Relaxed structures from a DFT study of these cases:
- V (Im-3m)
- pseudomorphic V on bare WC(0001), ending in W

They can include metastable forms and reference structures, such as a clean host or a free molecule. Learned potentials proposed many of the starting structures, and made any amorphous part.

Whole layers (C3VW4, net moment 1.4 μB), relaxed in r2SCAN+rVV10 with the first 3 atoms held:
8
Lattice="2.5176 1.4536 0 -2.5176 1.4536 0 0 0 30.5" pbc="T T F"
W 0 0 2
C -0.839 1.454 3.416
W 0 0 4.833
C -0.839 1.454 6.25
W 0.001 0.002 7.669
C -0.836 1.458 9.086
W -0.012 2.886 10.506
V 1.248 2.161 12.581

Whole layers (C3VW4, net moment 1.4 μB), relaxed in r2SCAN+rVV10 with the first 3 atoms held:
8
Lattice="2.5176 1.4536 0 -2.5176 1.4536 0 0 0 30.5" pbc="T T F"
W 0 0 2
C -0.839 1.454 3.416
W 0 0 4.833
C -0.839 1.453 6.25
W 0.001 2.906 7.669
C -0.836 1.448 9.087
W -0.012 0.02 10.507
V 1.247 0.746 12.582

Whole layers (C3VW4, net moment 3 μB), relaxed in r2SCAN+rVV10 with the first 3 atoms held:
8
Lattice="2.5176 1.4536 0 -2.5176 1.4536 0 0 0 30.5" pbc="T T F"
W 0 0 2
C -0.839 1.454 3.416
W 0 0 4.833
C -0.839 1.454 6.247
W 0 0 7.67
C -0.839 1.454 9.084
W 0 0 10.497
V -0.839 1.454 12.647

Whole layers (C3VW4, net moment 1.4 μB), relaxed in r2SCAN+rVV10 with the first 3 atoms held:
8
Lattice="2.5176 1.4536 0 -2.5176 1.4536 0 0 0 30.5" pbc="T T F"
W 0 0 2
C -0.839 1.454 3.416
W 0 0 4.833
C -0.84 1.454 6.25
W 2.516 1.454 7.669
C -0.845 1.454 9.086
W -2.494 1.454 10.507
V 0.023 1.455 12.582

Whole layers (C3VW4, net moment 2.9 μB), relaxed in PBEsol with the first 3 atoms held:
8
Lattice="2.5176 1.4536 0 -2.5176 1.4536 0 0 0 30.5" pbc="T T F"
W 0 0 2
C -0.839 1.454 3.416
W 0 0 4.833
C -0.839 1.454 6.243
W 0 0 7.661
C -0.839 1.454 9.072
W 0 0 10.482
V -0.839 1.454 12.602

Whole layers (C3VW4, net moment 2.9 μB), relaxed in rev-vdW-DF2 with the first 3 atoms held:
8
Lattice="2.5176 1.4536 0 -2.5176 1.4536 0 0 0 30.5" pbc="T T F"
W 0 0 2
C -0.839 1.454 3.416
W 0 0 4.833
C -0.839 1.454 6.254
W 0 0 7.683
C -0.839 1.454 9.103
W 0 0 10.526
V -0.839 1.454 12.667

Whole layers (C3VW4, net moment 3 μB), relaxed in RPBE with the first 3 atoms held:
8
Lattice="2.5176 1.4536 0 -2.5176 1.4536 0 0 0 30.5" pbc="T T F"
W 0 0 2
C -0.839 1.454 3.416
W 0 0 4.833
C -0.839 1.454 6.266
W 0 0 7.705
C -0.839 1.453 9.137
W 2.517 1.453 10.566
V -0.84 1.453 12.749

Whole layers (C3V2W4, net moment 0.3 μB), relaxed in r2SCAN+rVV10 with the first 3 atoms held:
9
Lattice="2.5176 1.4536 0 -2.5176 1.4536 0 0 0 30.5" pbc="T T F"
W 0 0 2
C -0.839 1.454 3.416
W 0 0 4.833
C -0.839 1.454 6.249
W 0.001 0.001 7.671
C -0.838 1.456 9.087
W 0.001 0.003 10.488
V -0.838 1.46 12.737
V 0.001 0.009 14.498

Whole layers (C3V2W4, net moment 1.4 μB), relaxed in r2SCAN+rVV10 with the first 3 atoms held:
9
Lattice="2.5176 1.4536 0 -2.5176 1.4536 0 0 0 30.5" pbc="T T F"
W 0 0 2
C -0.839 1.454 3.416
W 0 0 4.833
C -0.839 1.454 6.25
W 0 0 7.668
C -0.84 1.454 9.09
W -2.503 1.454 10.489
V 0.01 1.454 12.682
V -2.509 1.455 14.529

Whole layers (C3V2W4, net moment 1.9 μB), relaxed in r2SCAN+rVV10 with the first 3 atoms held:
9
Lattice="2.5176 1.4536 0 -2.5176 1.4536 0 0 0 30.5" pbc="T T F"
W 0 0 2
C -0.839 1.454 3.416
W 0 0 4.833
C -0.839 1.453 6.252
W 0 2.906 7.667
C -0.841 1.455 9.096
W -0.007 2.887 10.49
V 1.17 2.137 12.71
V -0.951 2.156 14.616

Whole layers (C3V2W4, net moment 1.4 μB), relaxed in r2SCAN+rVV10 with the first 3 atoms held:
9
Lattice="2.5176 1.4536 0 -2.5176 1.4536 0 0 0 30.5" pbc="T T F"
W 0 0 2
C -0.839 1.454 3.416
W 0 0 4.833
C -0.84 1.454 6.25
W 0 0.001 7.668
C -0.839 1.456 9.09
W -0.008 2.897 10.489
V 1.253 2.178 12.683
V 2.51 1.452 14.53

Whole layers (C3V2W4, net moment 0.5 μB), relaxed in PBEsol with the first 3 atoms held:
9
Lattice="2.5176 1.4536 0 -2.5176 1.4536 0 0 0 30.5" pbc="T T F"
W 0 0 2
C -0.839 1.454 3.416
W 0 0 4.833
C -0.84 1.454 6.244
W 2.517 1.454 7.66
C -0.84 1.454 9.077
W -2.504 1.454 10.474
V -0.017 1.452 12.653
V 2.48 1.451 14.418

Whole layers (C3V2W4, net moment 0.5 μB), relaxed in rev-vdW-DF2 with the first 3 atoms held:
9
Lattice="2.5176 1.4536 0 -2.5176 1.4536 0 0 0 30.5" pbc="T T F"
W 0 0 2
C -0.839 1.454 3.416
W 0 0 4.833
C -0.84 1.454 6.255
W 2.517 1.453 7.682
C -0.84 1.453 9.108
W -2.505 1.453 10.519
V -0.02 1.453 12.716
V 2.476 1.453 14.504

Whole layers (C3V2W4, net moment 1 μB), relaxed in RPBE with the first 3 atoms held:
9
Lattice="2.5176 1.4536 0 -2.5176 1.4536 0 0 0 30.5" pbc="T T F"
W 0 0 2
C -0.839 1.454 3.416
W 0 0 4.833
C -0.84 1.454 6.268
W 2.517 1.454 7.704
C -0.84 1.454 9.142
W -2.507 1.454 10.56
V -0.012 1.454 12.805
V 2.486 1.454 14.666

Whole layers (C3V3W4, net moment 2 μB), relaxed in r2SCAN+rVV10 with the first 3 atoms held:
10
Lattice="2.5176 1.4536 0 -2.5176 1.4536 0 0 0 30.5" pbc="T T F"
W 0 0 2
C -0.839 1.454 3.416
W 0 0 4.833
C -0.839 1.454 6.25
W 0 0.001 7.669
C -0.838 1.458 9.09
W -0.007 2.897 10.496
V 1.244 2.16 12.666
V -0.027 2.872 14.634
V 1.199 2.092 16.509

Whole layers (C3V3W4, net moment 1.7 μB), relaxed in r2SCAN+rVV10 with the first 3 atoms held:
10
Lattice="2.5176 1.4536 0 -2.5176 1.4536 0 0 0 30.5" pbc="T T F"
W 0 0 2
C -0.839 1.454 3.416
W 0 0 4.833
C -0.839 1.454 6.251
W 0 0.001 7.668
C -0.841 1.457 9.095
W -0.011 2.897 10.494
V 1.22 2.176 12.71
V 1.246 0.728 14.71
V -1.246 0.719 16.558

Whole layers (C3V3W4, net moment 2.1 μB), relaxed in r2SCAN+rVV10 with the first 3 atoms held:
10
Lattice="2.5176 1.4536 0 -2.5176 1.4536 0 0 0 30.5" pbc="T T F"
W 0 0 2
C -0.839 1.454 3.416
W 0 0 4.833
C -0.839 1.453 6.249
W 0.001 0.001 7.669
C -0.839 1.457 9.087
W -0.005 2.897 10.495
V -1.291 0.754 12.658
V -0.121 0.075 14.647
V -1.325 1.987 16.567

Whole layers (C3V3W4, net moment 2.8 μB), relaxed in r2SCAN+rVV10 with the first 3 atoms held:
10
Lattice="2.5176 1.4536 0 -2.5176 1.4536 0 0 0 30.5" pbc="T T F"
W 0 0 2
C -0.839 1.454 3.416
W 0 0 4.833
C -0.839 1.453 6.249
W 2.517 1.453 7.67
C -0.84 1.453 9.087
W 2.517 1.453 10.495
V -0.839 1.454 12.707
V 0.002 0.003 14.648
V -0.835 1.458 16.431

Whole layers (C3V3W4, net moment 2 μB), relaxed in r2SCAN+rVV10 with the first 3 atoms held:
10
Lattice="2.5176 1.4536 0 -2.5176 1.4536 0 0 0 30.5" pbc="T T F"
W 0 0 2
C -0.839 1.454 3.416
W 0 0 4.833
C -0.839 1.454 6.25
W -0.001 0 7.669
C -0.844 1.454 9.09
W -2.506 1.455 10.495
V 0.024 1.456 12.665
V -2.475 1.458 14.633
V 0.104 1.459 16.508

Whole layers (C3V3W4, net moment 1.2 μB), relaxed in PBEsol with the first 3 atoms held:
10
Lattice="2.5176 1.4536 0 -2.5176 1.4536 0 0 0 30.5" pbc="T T F"
W 0 0 2
C -0.839 1.454 3.416
W 0 0 4.833
C -0.839 1.454 6.245
W 2.516 1.453 7.661
C -0.844 1.453 9.079
W -2.507 1.453 10.479
V 0 1.453 12.655
V 0 2.906 14.588
V 0.022 1.452 16.393

Whole layers (C3V3W4, net moment 1.2 μB), relaxed in rev-vdW-DF2 with the first 3 atoms held:
10
Lattice="2.5176 1.4536 0 -2.5176 1.4536 0 0 0 30.5" pbc="T T F"
W 0 0 2
C -0.839 1.454 3.416
W 0 0 4.833
C -0.839 1.454 6.256
W -0.001 0 7.683
C -0.844 1.454 9.11
W -2.507 1.454 10.523
V -0.005 1.454 12.718
V 2.513 1.455 14.671
V 0.015 1.455 16.499

Whole layers (C3V3W4, net moment 1.4 μB), relaxed in RPBE with the first 3 atoms held:
10
Lattice="2.5176 1.4536 0 -2.5176 1.4536 0 0 0 30.5" pbc="T T F"
W 0 0 2
C -0.839 1.454 3.416
W 0 0 4.833
C -0.839 1.454 6.269
W 0 0 7.705
C -0.842 1.454 9.145
W -2.508 1.453 10.564
V -0.006 1.454 12.805
V -2.516 1.454 14.82
V 0.027 1.454 16.711
